Relaxed structures: Pm-3m LuMg(110) on P21/c MoO2(10-1)

7 cells of LuMg(110) on 5 of MoO2(10-1), with [2-21] along [1-21]; the film is strained by +0.8% and −1.3% in the plane and +0.5% along its normal. The learned potential PET-MAD placed the film on the substrate, for up to three pairs of terminations. DFT then relaxed up to 6 Å on each side of the interface, with the rest of the substrate held and the rest of the film rigid, and the same atoms of each slab alone.

The interface (35 Lu, 35 Mg, 50 Mo and 100 O atoms), relaxed in r2SCAN+rVV10:
220
Lattice="-9.7303 5.5687 0 -4.8651 -11.1374 0 0 0 38.4" pbc="T T F"
O -7.228 -7.258 7.154
O -12.093 -1.689 7.154
O -7.228 -1.689 7.154
O -2.363 -1.689 7.154
O -7.228 3.88 7.154
O -6.726 -9.942 7.453
O -11.591 -4.374 7.453
O -6.726 -4.373 7.453
O -11.591 1.195 7.453
O -6.726 1.195 7.453
Mo -12.15 -5.9 8.473
Mo -7.285 -5.9 8.473
Mo -12.15 -0.331 8.473
Mo -7.285 -0.331 8.473
Mo -2.42 -0.331 8.473
Mo -7.229 -8.491 8.62
Mo -12.094 -2.923 8.62
Mo -7.229 -2.923 8.62
Mo -2.364 -2.923 8.62
Mo -7.229 2.646 8.62
O -13.25 -4.403 9.346
O -8.385 -4.403 9.346
O -3.52 -4.403 9.346
O -8.385 1.166 9.346
O -3.52 1.166 9.346
O -8.429 -7.155 9.509
O -3.564 -7.155 9.509
O -8.429 -1.586 9.509
O -3.564 -1.586 9.509
O -8.429 3.983 9.509
O -10.809 -5.813 9.771
O -5.944 -5.813 9.771
O -10.809 -0.245 9.771
O -5.944 -0.245 9.771
O -1.079 -0.245 9.771
O -5.864 -8.504 9.896
O -10.729 -2.936 9.896
O -5.864 -2.936 9.896
O -10.729 2.633 9.896
O -5.864 2.633 9.896
Mo -4.855 -10.097 10.88
Mo -9.72 -4.528 10.88
Mo -4.855 -4.528 10.88
Mo -9.72 1.041 10.88
Mo -4.855 1.041 10.88
Mo -9.771 -7.002 11.001
Mo -4.906 -7.002 11.001
Mo -9.771 -1.433 11.001
Mo -4.906 -1.433 11.001
Mo -9.771 4.136 11.001
O -8.761 -8.576 11.86
O -3.896 -8.576 11.86
O -8.761 -3.008 11.86
O -3.896 -3.008 11.86
O -8.761 2.561 11.86
O -13.513 -5.714 12.02
O -8.648 -5.714 12.02
O -3.783 -5.713 12.02
O -8.648 -0.145 12.02
O -3.783 -0.145 12.02
O -6.242 -9.941 12.199
O -11.107 -4.372 12.199
O -6.242 -4.372 12.199
O -11.107 1.197 12.199
O -6.242 1.197 12.199
O -11.195 -7.089 12.357
O -6.33 -7.089 12.357
O -11.195 -1.52 12.357
O -6.33 -1.52 12.357
O -1.464 -1.52 12.357
Mo -7.336 -8.666 13.26
Mo -12.201 -3.097 13.26
Mo -7.336 -3.097 13.26
Mo -2.471 -3.097 13.26
Mo -7.336 2.472 13.26
Mo -12.125 -5.564 13.423
Mo -7.26 -5.564 13.423
Mo -12.125 0.005 13.423
Mo -7.26 0.005 13.423
Mo -2.395 0.005 13.423
O -3.406 -7.139 14.258
O -8.274 -1.586 14.336
O -3.385 -1.567 14.296
O -8.286 3.988 14.297
O -8.283 -7.126 14.363
O -13.281 -4.287 14.412
O -3.513 -4.281 14.413
O -8.371 -4.282 14.487
O -8.393 1.282 14.462
O -3.515 1.298 14.47
O -5.951 -8.502 14.623
O -5.923 -2.897 14.621
O -10.832 -2.94 14.658
O -10.823 2.604 14.673
O -5.965 2.651 14.669
O -10.727 -5.649 14.828
O -5.818 -5.624 14.759
O -5.833 -0.064 14.787
O -0.986 -0.082 14.796
O -10.718 -0.106 14.852
Mo -4.809 -7.209 15.615
Mo -9.722 -7.224 15.737
Mo -9.684 -1.676 15.725
Mo -4.781 -1.616 15.661
Mo -9.686 3.909 15.662
Mo -4.906 -9.694 15.805
Mo -9.772 -4.125 15.819
Mo -4.856 -4.085 15.764
Mo -9.746 1.423 15.854
Mo -4.918 1.449 15.853
O -3.89 -5.648 16.641
O -3.732 -8.444 16.74
O -13.677 -5.669 16.676
O -3.719 -2.888 16.824
O -8.782 -0.151 16.777
O -3.913 -0.082 16.752
O -8.663 2.728 16.887
O -8.71 -8.445 16.957
O -6.176 -7.014 16.99
O -8.845 -5.636 16.951
O -8.745 -2.942 17.033
O -6.157 -1.439 17.065
O -1.35 -1.404 17.072
O -11.109 -7.045 17.214
O -11.06 -1.564 17.18
O -6.124 -4.125 17.259
O -6.283 1.325 17.341
O -11.182 -4.292 17.377
O -6.185 -9.703 17.451
O -11.002 1.357 17.494
Mo -12.247 -0.333 18.045
Mo -7.07 -5.663 18.095
Mo -2.427 -0.14 18.135
Mo -7.293 -8.037 18.184
Mo -12.414 -5.909 18.194
Mo -12.291 -2.71 18.242
Mo -7.173 -2.632 18.168
Mo -2.405 -2.548 18.209
Mo -7.326 -0.262 18.155
Mo -7.333 2.832 18.303
Lu -9.731 -5.014 18.838
O -3.959 -7.053 19.032
O -13.427 -4.25 19.151
O -8.393 1.233 19.183
O -3.691 -1.432 19.276
O -8.407 -6.715 19.385
O -3.12 -4.311 19.372
O -8.487 -1.511 19.368
O -3.223 1.538 19.448
O -8.717 4.035 19.396
O -7.898 -4.138 19.57
Lu -10.415 1.322 19.719
Lu -5.592 -9.389 19.968
Mg -10.295 -1.696 20.313
Mg -0.795 -1.262 20.418
Mg -4.189 -3.039 20.496
Lu -4.36 0.086 20.468
Mg -9.22 -8.033 20.59
Lu -3.523 -6.057 20.724
Mg -7.022 -5.699 20.783
Mg -12.219 -4.116 20.763
Mg -7.343 0.874 20.832
Lu -7.359 -2.458 20.898
Lu -7.467 3.998 21.037
Mg -5.018 -7.614 23.187
Mg -2.77 1.264 23.206
Lu -14.229 -5.205 23.311
Lu -5.32 -4.334 23.341
Lu -2.498 -1.899 23.303
Mg -5.595 -1.124 23.329
Mg -11.785 0.577 23.324
Mg -9.198 2.687 23.265
Mg -11.034 -5.739 23.399
Mg -8.536 -3.665 23.428
Lu -11.564 -2.595 23.374
Lu -5.919 2.071 23.392
Lu -8.751 -0.432 23.452
Lu -8.065 -6.768 23.559
Lu -6.308 -8.711 25.993
Mg -9.436 -7.915 25.993
Lu -3.528 -6.324 25.993
Mg -6.656 -5.529 25.993
Lu -9.783 -4.733 25.993
Mg -12.911 -3.937 25.993
Mg -3.876 -3.142 25.993
Lu -7.003 -2.346 25.993
Mg -10.131 -1.551 25.993
Mg -1.096 -0.755 25.993
Lu -4.223 0.04 25.993
Mg -7.351 0.836 25.993
Lu -10.478 1.631 25.993
Lu -7.698 4.018 25.993
Mg -4.912 -7.524 28.529
Mg -11.168 -5.933 28.529
Mg -8.387 -3.546 28.529
Mg -5.607 -1.16 28.529
Mg -11.863 0.431 28.529
Mg -2.827 1.227 28.529
Mg -9.083 2.818 28.529
Lu -8.044 -6.728 28.667
Lu -14.299 -5.136 28.667
Lu -5.264 -4.341 28.667
Lu -11.519 -2.75 28.667
Lu -2.484 -1.954 28.667
Lu -8.739 -0.363 28.667
Lu -5.959 2.023 28.667
Lu -6.301 -8.714 31.055
Lu -3.521 -6.327 31.055
Lu -9.776 -4.737 31.055
Lu -6.996 -2.35 31.055
Lu -4.216 0.037 31.055
Lu -10.471 1.628 31.055
Lu -7.691 4.014 31.055
Mg -9.429 -7.919 31.295
Mg -6.649 -5.532 31.295
Mg -12.904 -3.941 31.295
Mg -3.869 -3.146 31.295
Mg -10.124 -1.555 31.295
Mg -1.089 -0.759 31.295
Mg -7.344 0.832 31.295

The strained slab of Pm-3m LuMg(110) alone (35 Lu and 35 Mg atoms), relaxed in r2SCAN+rVV10:
70
Lattice="-9.7303 5.5687 0 -4.8651 -11.1374 0 0 0 24" pbc="T T F"
Mg -9.364 -7.94 6.543
Mg -6.584 -5.553 6.543
Mg -12.839 -3.962 6.543
Mg -3.804 -3.167 6.543
Mg -10.059 -1.576 6.543
Mg -1.024 -0.78 6.543
Mg -7.279 0.811 6.543
Lu -6.236 -8.736 6.898
Lu -3.456 -6.349 6.898
Lu -9.711 -4.758 6.898
Lu -6.931 -2.371 6.898
Lu -4.151 0.015 6.898
Lu -10.406 1.606 6.898
Lu -7.626 3.993 6.898
Lu -7.974 -6.747 9.232
Lu -14.229 -5.156 9.232
Lu -5.194 -4.36 9.232
Lu -11.449 -2.769 9.232
Lu -2.413 -1.974 9.232
Lu -8.669 -0.383 9.232
Lu -5.888 2.004 9.232
Mg -4.846 -7.543 9.447
Mg -11.101 -5.952 9.447
Mg -8.321 -3.565 9.447
Mg -5.541 -1.178 9.447
Mg -11.796 0.413 9.447
Mg -2.761 1.208 9.447
Mg -9.016 2.799 9.447
Lu -6.24 -8.731 12.001
Mg -9.368 -7.936 12.001
Lu -3.46 -6.345 12.001
Mg -6.587 -5.549 12.001
Lu -9.715 -4.754 12.001
Mg -12.843 -3.958 12.001
Mg -3.807 -3.163 12.001
Lu -6.935 -2.367 12.001
Mg -10.063 -1.572 12.001
Mg -1.027 -0.776 12.001
Lu -4.155 0.02 12.001
Mg -7.282 0.815 12.001
Lu -10.41 1.611 12.001
Lu -7.63 3.997 12.001
Mg -4.844 -7.545 14.536
Mg -11.099 -5.954 14.536
Mg -8.319 -3.567 14.536
Mg -5.539 -1.18 14.536
Mg -11.794 0.411 14.536
Mg -2.759 1.206 14.536
Mg -9.014 2.797 14.536
Lu -7.976 -6.748 14.674
Lu -14.231 -5.157 14.674
Lu -5.195 -4.362 14.674
Lu -11.451 -2.77 14.674
Lu -2.415 -1.975 14.674
Lu -8.671 -0.384 14.674
Lu -5.89 2.003 14.674
Lu -6.233 -8.735 17.063
Lu -3.453 -6.348 17.063
Lu -9.708 -4.757 17.063
Lu -6.928 -2.37 17.063
Lu -4.148 0.016 17.063
Lu -10.403 1.607 17.063
Lu -7.623 3.994 17.063
Mg -9.36 -7.939 17.303
Mg -6.58 -5.553 17.303
Mg -12.835 -3.962 17.303
Mg -3.8 -3.166 17.303
Mg -10.055 -1.575 17.303
Mg -1.02 -0.78 17.303
Mg -7.275 0.811 17.303
